Relaxed structures from a DFT study of Ge on N's site at the inversion domain boundary of the type IDB* on (10-10) in GaN (P63mc)

They can include metastable forms and reference structures, such as a clean host or a free molecule. Learned potentials proposed many of the starting structures, and made any amorphous part.

A guest at one site (Ga144GeN143, charge -1), relaxed in r2SCAN:
288
Lattice="9.551 0 0 0 10.3685 0 0 0 33.1744" pbc="T T T"
N 3.232 3.205 0.746
N 9.503 3.205 0.746
N 3.217 8.392 0.837
N 9.517 8.392 0.837
Ga 3.213 10.329 0.838
Ga 9.521 10.329 0.838
N 6.367 3.192 0.856
Ga 6.367 5.139 0.878
Ga 0.018 5.157 0.869
Ga 3.166 5.157 0.869
N 6.367 8.385 0.857
Ga 6.367 10.346 0.87
Ga 1.592 2.476 1.541
N 1.592 0.521 1.706
N 1.592 5.923 1.716
N 4.777 0.62 1.787
N 7.958 0.62 1.787
Ga 4.759 2.58 1.797
Ga 7.975 2.58 1.797
N 4.771 5.779 1.79
N 7.964 5.779 1.79
Ga 4.78 7.732 1.784
Ga 7.954 7.732 1.784
Ga 1.592 7.845 1.756
Ga 1.592 0.067 3.635
Ge 1.592 3.239 3.62
N 4.845 3.211 3.642
N 7.889 3.211 3.642
Ga 1.592 5.459 3.634
N 1.592 8.442 3.627
N 4.803 8.393 3.61
N 7.931 8.393 3.61
Ga 4.802 10.329 3.626
Ga 7.932 10.329 3.626
Ga 4.759 5.162 3.651
Ga 7.975 5.162 3.651
Ga 6.367 7.729 4.546
N 3.244 0.518 4.604
N 9.49 0.518 4.604
N 6.367 0.611 4.575
Ga 6.367 2.561 4.571
N 6.367 5.791 4.564
N 3.237 5.926 4.593
N 9.497 5.926 4.593
Ga 3.206 7.844 4.562
Ga 9.528 7.844 4.562
Ga 3.369 2.471 4.68
Ga 9.365 2.471 4.68
N 6.367 3.206 6.433
Ga 3.191 5.16 6.385
Ga 6.367 5.153 6.406
Ga 9.543 5.16 6.385
N 3.184 8.399 6.439
N 6.367 8.391 6.396
N 9.55 8.399 6.439
Ga 6.367 10.336 6.418
N 3.245 3.218 6.507
N 9.489 3.218 6.507
Ga 3.193 10.327 6.452
Ga 9.541 10.327 6.452
N 1.592 0.61 7.302
N 4.788 0.594 7.331
N 7.946 0.594 7.331
Ga 1.592 2.595 7.277
N 1.592 5.765 7.289
N 4.781 5.781 7.303
N 7.953 5.781 7.303
Ga 1.592 7.741 7.285
Ga 4.781 7.751 7.287
Ga 7.953 7.751 7.287
Ga 4.807 2.583 7.364
Ga 7.927 2.583 7.364
Ga 1.591 0.663 9.239
Ga 1.591 5.821 9.227
Ga 4.777 5.831 9.237
Ga 7.957 5.831 9.237
N 1.591 7.803 9.242
N 4.777 7.814 9.246
N 7.957 7.814 9.246
Ga 4.78 0.637 9.265
Ga 7.953 0.637 9.265
N 1.591 2.636 9.252
N 4.789 2.614 9.305
N 7.945 2.614 9.305
N 0.006 0.015 10.14
N 3.177 0.015 10.14
Ga 0.002 3.258 10.125
Ga 3.181 3.257 10.125
N 3.184 5.202 10.133
N 6.367 5.204 10.143
N 9.55 5.202 10.133
Ga 0.003 8.439 10.11
Ga 3.18 8.439 10.11
Ga 6.367 8.435 10.122
N 6.367 0.007 10.16
Ga 6.367 3.261 10.163
Ga 0.002 0.671 11.97
Ga 3.181 0.671 11.97
Ga 6.367 0.67 11.983
N 0.002 2.62 11.981
N 3.181 2.62 11.981
N 6.367 2.618 12.006
Ga 0 5.856 11.963
Ga 3.183 5.856 11.963
Ga 6.367 5.856 11.972
N 0 7.805 11.968
N 3.183 7.805 11.968
N 6.367 7.803 11.977
N 1.591 0.027 12.889
N 4.771 0.027 12.89
N 7.962 0.027 12.89
Ga 1.591 3.259 12.883
Ga 4.77 3.259 12.889
Ga 7.964 3.259 12.889
N 1.591 5.213 12.883
N 4.773 5.213 12.886
N 7.961 5.213 12.886
Ga 1.591 8.442 12.874
Ga 4.773 8.442 12.877
Ga 7.961 8.442 12.877
Ga 1.591 0.67 14.717
Ga 4.773 0.67 14.719
Ga 7.961 0.67 14.719
N 1.591 2.622 14.727
N 4.773 2.622 14.732
N 7.961 2.622 14.732
Ga 1.591 5.855 14.713
Ga 4.774 5.855 14.715
Ga 7.96 5.855 14.715
N 1.591 7.807 14.72
N 4.774 7.807 14.722
N 7.96 7.807 14.722
N 0.001 0.03 15.638
N 3.182 0.03 15.638
N 6.367 0.03 15.636
Ga 0.001 3.263 15.636
Ga 3.182 3.263 15.636
Ga 6.367 3.262 15.634
N 0 5.215 15.635
N 3.182 5.215 15.635
N 6.367 5.215 15.634
Ga 0 8.446 15.63
Ga 3.182 8.446 15.63
Ga 6.367 8.446 15.63
Ga 0 0.671 17.469
Ga 3.183 0.671 17.469
Ga 6.367 0.671 17.468
N 0 2.623 17.474
N 3.183 2.623 17.474
N 6.367 2.624 17.473
Ga 0 5.856 17.467
Ga 3.183 5.856 17.467
Ga 6.367 5.856 17.466
N 0 7.808 17.47
N 3.183 7.808 17.47
N 6.367 7.808 17.47
N 1.591 0.032 18.385
N 4.775 0.032 18.385
N 7.959 0.032 18.385
Ga 1.591 3.265 18.384
Ga 4.775 3.264 18.383
Ga 7.959 3.264 18.383
N 1.591 5.217 18.384
N 4.775 5.217 18.383
N 7.959 5.217 18.383
Ga 1.591 8.448 18.382
Ga 4.775 8.448 18.381
Ga 7.959 8.448 18.381
Ga 1.591 0.67 20.221
Ga 4.775 0.67 20.221
Ga 7.959 0.67 20.221
N 1.591 2.623 20.219
N 4.775 2.624 20.219
N 7.959 2.624 20.219
Ga 1.591 5.855 20.22
Ga 4.775 5.855 20.22
Ga 7.959 5.855 20.22
N 1.591 7.808 20.219
N 4.775 7.808 20.219
N 7.959 7.808 20.219
N 0 0.032 21.133
N 3.183 0.032 21.133
N 6.367 0.033 21.133
Ga 0 3.268 21.126
Ga 3.183 3.268 21.126
Ga 6.367 3.268 21.125
N 0 5.217 21.132
N 3.183 5.217 21.132
N 6.367 5.217 21.131
Ga 0 8.452 21.127
Ga 3.183 8.452 21.127
Ga 6.367 8.452 21.127
Ga 0 0.67 22.98
Ga 3.183 0.67 22.98
Ga 6.367 0.67 22.979
N 0.001 2.614 22.96
N 3.182 2.614 22.96
N 6.367 2.614 22.96
Ga 0 5.855 22.979
Ga 3.183 5.855 22.979
Ga 6.367 5.855 22.978
N 0 7.799 22.963
N 3.183 7.799 22.963
N 6.367 7.799 22.963
Ga 1.591 3.245 23.847
Ga 4.774 3.246 23.844
Ga 7.96 3.246 23.844
Ga 4.775 8.428 23.85
Ga 7.959 8.428 23.85
N 1.591 0.04 23.854
N 4.775 0.04 23.852
N 7.959 0.04 23.852
N 1.591 5.226 23.853
N 4.775 5.226 23.851
N 7.959 5.226 23.851
Ga 1.591 8.428 23.851
N 1.591 3.177 25.784
N 4.773 3.177 25.779
N 7.961 3.177 25.779
Ga 1.591 5.158 25.803
Ga 4.775 5.158 25.8
Ga 7.959 5.158 25.8
N 1.591 8.361 25.791
N 4.774 8.361 25.789
N 7.96 8.361 25.789
Ga 1.591 10.341 25.803
Ga 4.774 10.341 25.801
Ga 7.96 10.341 25.801
N -0.001 0.605 26.679
N 3.184 0.605 26.679
N 6.367 0.604 26.673
Ga -0.001 2.549 26.666
Ga 3.184 2.549 26.666
Ga 6.367 2.548 26.655
N -0.001 5.789 26.68
N 3.184 5.789 26.68
N 6.367 5.79 26.675
Ga 0 7.733 26.676
Ga 3.183 7.733 26.676
Ga 6.367 7.732 26.671
N 3.186 3.189 28.5
N 6.367 3.192 28.481
N 9.548 3.189 28.5
Ga 3.185 5.139 28.529
Ga 6.367 5.139 28.523
Ga 9.55 5.139 28.529
N 0 8.373 28.514
N 3.183 8.373 28.514
N 6.367 8.372 28.507
Ga -0.001 10.322 28.527
Ga 3.184 10.322 28.527
Ga 6.367 10.32 28.519
N 1.592 0.598 29.424
N 4.779 0.598 29.42
N 7.955 0.598 29.42
Ga 1.592 2.553 29.416
Ga 4.787 2.553 29.41
Ga 7.948 2.553 29.41
N 1.592 5.785 29.426
N 4.778 5.785 29.427
N 7.956 5.785 29.427
Ga 1.592 7.738 29.44
Ga 4.777 7.737 29.435
Ga 7.957 7.737 29.435
N 1.592 3.194 31.237
N 4.802 3.198 31.224
N 7.932 3.198 31.224
Ga 1.592 5.147 31.278
Ga 4.78 5.148 31.279
Ga 7.954 5.148 31.279
N 1.592 8.378 31.271
N 4.781 8.376 31.263
N 7.954 8.376 31.263
Ga 1.592 10.331 31.276
Ga 4.783 10.328 31.269
Ga 7.951 10.328 31.269
Ga 3.213 2.561 32.127
Ga 9.522 2.561 32.127
N 3.193 0.606 32.164
N 6.367 0.603 32.19
N 9.541 0.606 32.164
Ga 6.367 2.561 32.198
N 3.187 5.788 32.179
N 6.367 5.787 32.199
N 9.547 5.788 32.179
Ga 3.188 7.735 32.192
Ga 6.367 7.74 32.202
Ga 9.546 7.735 32.192

A guest at one site (Ga144GeN143, charge -1), relaxed in r2SCAN:
288
Lattice="9.551 0 0 0 10.3685 0 0 0 33.1744" pbc="T T T"
Ga 3.369 10.249 0.742
Ga 9.367 10.249 0.742
N 3.238 3.327 0.829
N 9.497 3.327 0.829
N 3.244 8.292 0.822
N 9.491 8.292 0.822
Ga 6.368 10.336 0.849
N 6.368 3.193 0.857
Ga 6.368 5.135 0.871
Ga 3.207 5.247 0.856
Ga 9.529 5.247 0.856
N 6.368 8.382 0.851
Ge 1.592 0.636 1.812
N 4.846 0.612 1.785
N 7.889 0.612 1.785
Ga 4.76 2.561 1.773
Ga 7.976 2.561 1.773
Ga 1.592 2.857 1.79
N 1.592 5.842 1.798
N 4.803 5.793 1.814
N 7.932 5.793 1.814
Ga 4.802 7.728 1.799
Ga 7.933 7.728 1.799
Ga 1.592 7.835 1.792
N 4.771 3.179 3.634
N 7.964 3.179 3.634
Ga 4.781 5.133 3.641
Ga 7.955 5.133 3.641
N 4.777 8.388 3.637
N 7.958 8.388 3.637
Ga 4.76 10.35 3.63
Ga 7.976 10.35 3.63
N 1.592 3.322 3.709
Ga 1.592 5.245 3.671
N 1.592 8.29 3.72
Ga 1.592 10.247 3.892
Ga 6.368 2.534 4.54
Ga 0.018 2.552 4.549
Ga 3.166 2.552 4.549
Ga 6.368 7.739 4.545
N 6.368 0.59 4.57
N 3.218 5.789 4.588
N 6.368 5.782 4.569
N 9.518 5.789 4.588
Ga 3.214 7.723 4.578
Ga 9.521 7.723 4.578
N 3.233 0.603 4.684
N 9.502 0.603 4.684
N 3.188 3.194 6.418
N 6.368 3.192 6.397
N 9.548 3.194 6.418
Ga 3.189 5.133 6.417
Ga 6.368 5.137 6.407
Ga 9.546 5.133 6.417
N 3.193 8.382 6.429
N 6.368 8.378 6.401
N 9.542 8.382 6.429
Ga 6.368 10.327 6.409
Ga 3.212 10.326 6.485
Ga 9.523 10.326 6.485
N 1.592 0.578 7.336
N 4.804 0.582 7.348
N 7.931 0.582 7.348
Ga 1.592 2.562 7.289
Ga 4.78 2.561 7.288
Ga 7.955 2.561 7.288
N 1.592 5.768 7.3
N 4.781 5.764 7.309
N 7.954 5.764 7.309
Ga 1.592 7.748 7.284
Ga 4.784 7.744 7.292
Ga 7.951 7.744 7.292
N 1.592 2.64 9.249
N 4.778 2.642 9.249
N 7.957 2.642 9.249
Ga 1.592 5.838 9.238
Ga 4.778 5.835 9.244
Ga 7.957 5.835 9.244
N 1.592 7.82 9.242
N 4.779 7.817 9.246
N 7.956 7.817 9.246
Ga 1.592 0.661 9.263
Ga 4.787 0.662 9.269
Ga 7.948 0.662 9.269
N 3.187 0.026 10.147
N 9.548 0.026 10.147
Ga 0 3.268 10.115
Ga 3.184 3.268 10.115
Ga 6.367 3.269 10.12
N 0.001 5.212 10.136
N 3.183 5.212 10.136
N 6.367 5.211 10.142
Ga -0.001 8.45 10.112
Ga 3.185 8.45 10.112
Ga 6.367 8.448 10.12
N 6.368 0.023 10.165
Ga 0 0.68 11.975
Ga 3.184 0.68 11.975
Ga 6.368 0.68 11.986
N 0 2.629 11.97
N 3.184 2.629 11.97
N 6.368 2.629 11.974
Ga 0 5.865 11.967
Ga 3.183 5.865 11.967
Ga 6.367 5.864 11.971
N 0 7.814 11.967
N 3.184 7.814 11.967
N 6.368 7.812 11.973
N 1.592 0.036 12.887
N 4.774 0.036 12.892
N 7.961 0.036 12.892
Ga 1.592 3.267 12.876
Ga 4.775 3.268 12.878
Ga 7.96 3.268 12.878
N 1.592 5.221 12.882
N 4.774 5.221 12.883
N 7.961 5.221 12.883
Ga 1.592 8.451 12.874
Ga 4.775 8.451 12.877
Ga 7.96 8.451 12.877
Ga 1.592 0.677 14.717
Ga 4.775 0.677 14.72
Ga 7.96 0.677 14.72
N 1.592 2.629 14.719
N 4.775 2.629 14.721
N 7.96 2.629 14.721
Ga 1.592 5.861 14.713
Ga 4.775 5.861 14.715
Ga 7.96 5.861 14.715
N 1.592 7.813 14.717
N 4.775 7.813 14.719
N 7.96 7.813 14.719
N 0.001 0.036 15.635
N 3.183 0.036 15.635
N 6.368 0.036 15.635
Ga 0.001 3.269 15.63
Ga 3.183 3.269 15.63
Ga 6.368 3.269 15.631
N 0.001 5.221 15.632
N 3.183 5.221 15.632
N 6.368 5.221 15.632
Ga 0.001 8.452 15.629
Ga 3.183 8.452 15.629
Ga 6.368 8.452 15.629
Ga 0 0.676 17.467
Ga 3.184 0.676 17.467
Ga 6.368 0.676 17.467
N 0 2.628 17.468
N 3.184 2.628 17.468
N 6.368 2.628 17.468
Ga 0 5.86 17.466
Ga 3.184 5.86 17.466
Ga 6.368 5.86 17.466
N 0 7.812 17.467
N 3.184 7.812 17.467
N 6.368 7.812 17.467
N 1.592 0.035 18.38
N 4.776 0.035 18.38
N 7.96 0.035 18.38
Ga 1.592 3.268 18.381
Ga 4.776 3.268 18.381
Ga 7.959 3.268 18.381
N 1.592 5.22 18.38
N 4.776 5.22 18.38
N 7.959 5.22 18.38
Ga 1.592 8.452 18.379
Ga 4.776 8.452 18.38
Ga 7.96 8.452 18.38
Ga 1.592 0.672 20.217
Ga 4.776 0.672 20.218
Ga 7.96 0.672 20.218
N 1.592 2.626 20.215
N 4.776 2.626 20.216
N 7.959 2.626 20.216
Ga 1.592 5.856 20.219
Ga 4.776 5.856 20.219
Ga 7.959 5.856 20.219
N 1.592 7.809 20.214
N 4.776 7.81 20.214
N 7.96 7.81 20.214
N 0.001 0.033 21.126
N 3.183 0.033 21.126
N 6.368 0.034 21.126
Ga 0.001 3.269 21.126
Ga 3.184 3.269 21.126
Ga 6.368 3.269 21.127
N 0 5.218 21.129
N 3.184 5.218 21.129
N 6.368 5.218 21.129
Ga 0.001 8.453 21.124
Ga 3.183 8.453 21.124
Ga 6.368 8.453 21.124
Ga 0.002 0.67 22.974
Ga 3.182 0.67 22.974
Ga 6.368 0.67 22.975
N 0.001 2.614 22.96
N 3.183 2.614 22.96
N 6.368 2.614 22.961
Ga 0.001 5.853 22.978
Ga 3.183 5.853 22.978
Ga 6.368 5.853 22.979
N 0.001 7.797 22.956
N 3.183 7.797 22.956
N 6.368 7.797 22.957
N 1.592 0.039 23.845
N 4.774 0.038 23.84
N 7.961 0.038 23.84
Ga 4.775 3.243 23.85
Ga 7.961 3.243 23.85
Ga 1.592 8.427 23.846
Ga 4.775 8.426 23.843
Ga 7.961 8.426 23.843
Ga 1.592 3.244 23.851
N 1.592 5.225 23.853
N 4.775 5.224 23.85
N 7.96 5.224 23.85
N 1.592 3.179 25.789
N 4.773 3.178 25.787
N 7.963 3.178 25.787
Ga 1.592 5.158 25.805
Ga 4.774 5.157 25.802
Ga 7.961 5.157 25.802
N 1.592 8.361 25.783
N 4.773 8.361 25.78
N 7.962 8.361 25.78
Ga 1.592 10.343 25.795
Ga 4.77 10.344 25.788
Ga 7.965 10.344 25.788
N 6.368 0.609 26.641
N 0.002 0.606 26.668
N 3.182 0.606 26.668
Ga 0.002 2.55 26.677
Ga 3.183 2.55 26.677
Ga 6.368 2.551 26.667
N 0 5.79 26.68
N 3.184 5.79 26.68
N 6.368 5.789 26.672
Ga 0.001 7.734 26.671
Ga 3.183 7.734 26.671
Ga 6.368 7.731 26.659
N 0.003 3.19 28.514
N 3.181 3.19 28.514
N 6.368 3.192 28.502
Ga 0.001 5.138 28.531
Ga 3.183 5.138 28.531
Ga 6.368 5.137 28.522
N 0 8.373 28.507
N 3.184 8.373 28.507
N 6.368 8.371 28.49
Ga 0.004 10.325 28.519
Ga 3.181 10.325 28.519
Ga 6.368 10.321 28.478
N 1.592 0.598 29.42
N 4.791 0.604 29.373
N 7.944 0.604 29.373
Ga 1.592 2.548 29.447
Ga 4.778 2.555 29.432
Ga 7.957 2.556 29.432
N 1.592 5.785 29.429
N 4.779 5.781 29.425
N 7.956 5.781 29.425
Ga 1.592 7.742 29.437
Ga 4.781 7.733 29.421
Ga 7.954 7.733 29.421
N 4.79 8.378 31.244
N 7.946 8.378 31.244
Ga 4.806 10.332 31.208
Ga 7.929 10.332 31.208
N 1.592 3.183 31.279
N 4.782 3.194 31.26
N 7.954 3.194 31.26
Ga 1.592 5.133 31.278
Ga 4.781 5.139 31.276
Ga 7.954 5.139 31.276
N 1.592 8.39 31.264
Ga 1.592 10.347 31.29
N 3.246 0.609 32.093
N 9.489 0.609 32.093
N 6.368 0.6 32.165
Ga 3.192 2.563 32.218
Ga 6.368 2.556 32.196
Ga 9.543 2.563 32.218
N 3.186 5.795 32.158
N 6.368 5.785 32.198
N 9.55 5.795 32.158
Ga 3.193 7.731 32.158
Ga 6.368 7.738 32.193
Ga 9.542 7.731 32.158

A guest at one site (Ga144GeN143, charge -1), relaxed in r2SCAN:
288
Lattice="9.551 0 0 0 10.3685 0 0 0 33.1744" pbc="T T T"
Ga 0 0.063 0.875
Ge 0 3.234 0.858
N 3.254 3.208 0.883
N 6.296 3.208 0.883
Ga 3.167 5.158 0.894
Ga 6.383 5.158 0.894
Ga 0 5.455 0.876
N 0 8.439 0.87
N 3.211 8.389 0.853
N 6.34 8.389 0.853
Ga 3.21 10.325 0.867
Ga 6.341 10.325 0.867
N 1.652 0.518 1.845
N 7.899 0.518 1.845
N 4.775 0.609 1.816
Ga 4.775 2.563 1.819
N 4.775 5.789 1.81
N 1.646 5.923 1.837
N 7.905 5.923 1.837
Ga 4.775 7.73 1.796
Ga 1.614 7.843 1.811
Ga 7.936 7.843 1.811
Ga 1.777 2.475 1.925
Ga 7.774 2.475 1.925
Ga 1.6 5.159 3.625
Ga 4.775 5.152 3.646
Ga 7.951 5.159 3.625
N 4.775 8.38 3.644
N 1.654 3.204 3.75
N 4.775 3.195 3.678
N 7.897 3.204 3.75
N 1.593 8.39 3.684
N 7.957 8.39 3.684
Ga 1.601 10.327 3.685
Ga 4.775 10.334 3.65
Ga 7.95 10.327 3.685
Ga 0 2.569 4.546
N 0 0.616 4.578
N 3.198 0.603 4.599
N 6.353 0.603 4.599
Ga 3.214 2.553 4.629
Ga 6.336 2.554 4.629
N 0 5.776 4.562
N 3.189 5.787 4.581
N 6.362 5.787 4.581
Ga 0 7.724 4.557
Ga 3.189 7.73 4.559
Ga 6.362 7.73 4.559
N 0 3.199 6.419
Ga 0 5.14 6.4
Ga 3.186 5.148 6.415
Ga 6.365 5.148 6.415
N 0 8.387 6.408
N 3.187 8.383 6.413
N 6.364 8.383 6.413
Ga 0 10.334 6.412
Ga 3.189 10.325 6.429
Ga 6.361 10.325 6.429
N 3.199 3.207 6.467
N 6.352 3.207 6.467
N 1.592 0.587 7.307
N 4.775 0.585 7.326
N 7.959 0.587 7.307
Ga 1.588 2.571 7.296
Ga 4.775 2.57 7.338
Ga 7.963 2.571 7.296
N 1.588 5.774 7.297
N 4.775 5.777 7.307
N 7.962 5.774 7.297
Ga 1.591 7.752 7.282
Ga 4.775 7.751 7.291
Ga 7.96 7.752 7.282
Ga 1.591 0.649 9.243
Ga 7.96 0.649 9.243
Ga 1.59 5.834 9.233
Ga 4.775 5.834 9.241
Ga 7.96 5.834 9.233
N 1.592 7.815 9.238
N 4.775 7.816 9.245
N 7.959 7.815 9.238
Ga 4.775 0.642 9.259
N 1.59 2.628 9.251
N 4.775 2.621 9.28
N 7.96 2.628 9.251
N 0 0.018 10.134
N 3.179 0.016 10.14
N 6.372 0.016 10.14
Ga 0 3.26 10.117
Ga 3.179 3.26 10.123
Ga 6.372 3.26 10.123
N 0 5.205 10.13
N 3.181 5.205 10.131
N 6.369 5.205 10.131
Ga 0 8.444 10.109
Ga 3.181 8.442 10.112
Ga 6.37 8.442 10.112
Ga 0 0.674 11.965
Ga 3.182 0.674 11.969
Ga 6.369 0.674 11.969
N 0 2.623 11.969
N 3.181 2.623 11.973
N 6.37 2.623 11.973
Ga 0 5.859 11.961
Ga 3.183 5.858 11.963
Ga 6.368 5.858 11.963
N 0 7.807 11.962
N 3.183 7.807 11.965
N 6.368 7.807 11.965
N 1.59 0.03 12.881
N 4.775 0.03 12.879
N 7.96 0.03 12.881
Ga 1.59 3.262 12.876
Ga 4.775 3.261 12.874
Ga 7.961 3.262 12.876
N 1.591 5.215 12.877
N 4.775 5.215 12.876
N 7.96 5.215 12.877
Ga 1.591 8.445 12.871
Ga 4.775 8.445 12.871
Ga 7.96 8.445 12.871
Ga 1.591 0.673 14.712
Ga 4.775 0.672 14.711
Ga 7.96 0.673 14.712
N 1.591 2.625 14.716
N 4.775 2.625 14.715
N 7.96 2.625 14.716
Ga 1.591 5.857 14.709
Ga 4.775 5.857 14.709
Ga 7.959 5.857 14.709
N 1.591 7.809 14.713
N 4.775 7.809 14.713
N 7.959 7.809 14.713
N 0 0.032 15.628
N 3.183 0.033 15.627
N 6.367 0.033 15.627
Ga 0 3.265 15.627
Ga 3.183 3.265 15.625
Ga 6.367 3.265 15.625
N 0 5.217 15.626
N 3.183 5.217 15.625
N 6.367 5.217 15.625
Ga 0 8.449 15.625
Ga 3.183 8.449 15.624
Ga 6.367 8.449 15.624
Ga 0 0.673 17.462
Ga 3.183 0.673 17.461
Ga 6.367 0.673 17.461
N 0 2.625 17.462
N 3.183 2.625 17.461
N 6.367 2.625 17.461
Ga 0 5.858 17.46
Ga 3.183 5.858 17.46
Ga 6.367 5.858 17.46
N 0 7.81 17.461
N 3.183 7.81 17.461
N 6.367 7.81 17.461
N 1.592 0.034 18.375
N 4.775 0.034 18.375
N 7.959 0.034 18.375
Ga 1.591 3.266 18.374
Ga 4.775 3.266 18.374
Ga 7.959 3.266 18.374
N 1.592 5.218 18.374
N 4.775 5.218 18.374
N 7.959 5.218 18.374
Ga 1.591 8.45 18.376
Ga 4.775 8.45 18.376
Ga 7.959 8.45 18.376
Ga 1.591 0.671 20.214
Ga 4.775 0.671 20.214
Ga 7.959 0.671 20.214
N 1.591 2.625 20.207
N 4.775 2.625 20.207
N 7.96 2.625 20.207
Ga 1.591 5.856 20.213
Ga 4.775 5.856 20.213
Ga 7.96 5.856 20.213
N 1.591 7.81 20.21
N 4.775 7.81 20.21
N 7.96 7.81 20.21
N 0 0.034 21.125
N 3.183 0.034 21.123
N 6.368 0.034 21.123
Ga 0 3.269 21.119
Ga 3.182 3.269 21.115
Ga 6.368 3.269 21.115
N 0 5.218 21.124
N 3.183 5.218 21.121
N 6.368 5.218 21.121
Ga 0 8.453 21.122
Ga 3.183 8.454 21.121
Ga 6.368 8.454 21.121
N 3.182 2.614 22.945
N 6.369 2.614 22.945
Ga 0 0.671 22.976
Ga 3.183 0.67 22.973
Ga 6.368 0.67 22.973
N 0 2.615 22.95
Ga 0 5.856 22.975
Ga 3.182 5.857 22.971
Ga 6.368 5.857 22.971
N 0 7.8 22.956
N 3.182 7.8 22.953
N 6.369 7.8 22.953
N 1.592 0.041 23.847
N 4.775 0.039 23.841
N 7.959 0.041 23.847
Ga 1.592 3.247 23.837
Ga 4.775 3.249 23.826
Ga 7.958 3.247 23.837
N 1.592 5.227 23.845
N 4.775 5.229 23.839
N 7.958 5.227 23.845
Ga 1.591 8.428 23.847
Ga 4.775 8.426 23.842
Ga 7.959 8.428 23.847
N 1.594 3.175 25.77
N 4.775 3.176 25.752
N 7.956 3.175 25.77
Ga 1.593 5.157 25.799
Ga 4.775 5.156 25.792
Ga 7.958 5.157 25.799
N 1.592 8.36 25.785
N 4.775 8.358 25.778
N 7.959 8.36 25.785
Ga 1.592 10.34 25.8
Ga 4.775 10.337 25.792
Ga 7.958 10.34 25.8
Ga 3.194 2.547 26.645
Ga 6.356 2.547 26.645
N 0 0.603 26.672
N 3.188 0.603 26.668
N 6.363 0.603 26.668
Ga 0 2.548 26.651
N 0 5.789 26.673
N 3.186 5.789 26.673
N 6.364 5.789 26.673
Ga 0 7.733 26.675
Ga 3.186 7.731 26.67
Ga 6.365 7.731 26.67
N 0 3.189 28.479
N 3.211 3.194 28.465
N 6.34 3.194 28.465
Ga 0 5.14 28.527
Ga 3.188 5.14 28.527
Ga 6.362 5.14 28.527
N 0 8.374 28.513
N 3.189 8.371 28.505
N 6.362 8.371 28.505
Ga 0 10.323 28.526
Ga 3.191 10.32 28.518
Ga 6.359 10.32 28.519
N 1.601 0.602 29.407
N 4.775 0.6 29.433
N 7.95 0.602 29.407
Ga 1.621 2.558 29.366
Ga 4.775 2.559 29.438
Ga 7.929 2.558 29.366
N 1.595 5.785 29.422
N 4.775 5.783 29.442
N 7.955 5.785 29.422
Ga 1.596 7.733 29.433
Ga 4.775 7.737 29.443
Ga 7.954 7.733 29.433
N 1.641 3.201 31.161
N 7.91 3.201 31.161
N 4.775 3.189 31.272
Ga 4.775 5.135 31.296
Ga 1.574 5.154 31.287
Ga 7.977 5.154 31.287
N 1.626 8.388 31.255
N 4.775 8.381 31.274
N 7.925 8.388 31.255
Ga 1.622 10.325 31.256
Ga 4.775 10.342 31.288
Ga 7.929 10.325 31.256
Ga 0 2.474 31.954
N 0 0.518 32.122
N 0 5.92 32.133
N 3.185 0.617 32.204
N 6.366 0.617 32.204
Ga 3.168 2.577 32.213
Ga 6.383 2.577 32.213
N 3.179 5.777 32.208
N 6.372 5.777 32.208
Ga 3.188 7.729 32.202
Ga 6.362 7.729 32.202
Ga 0 7.842 32.173
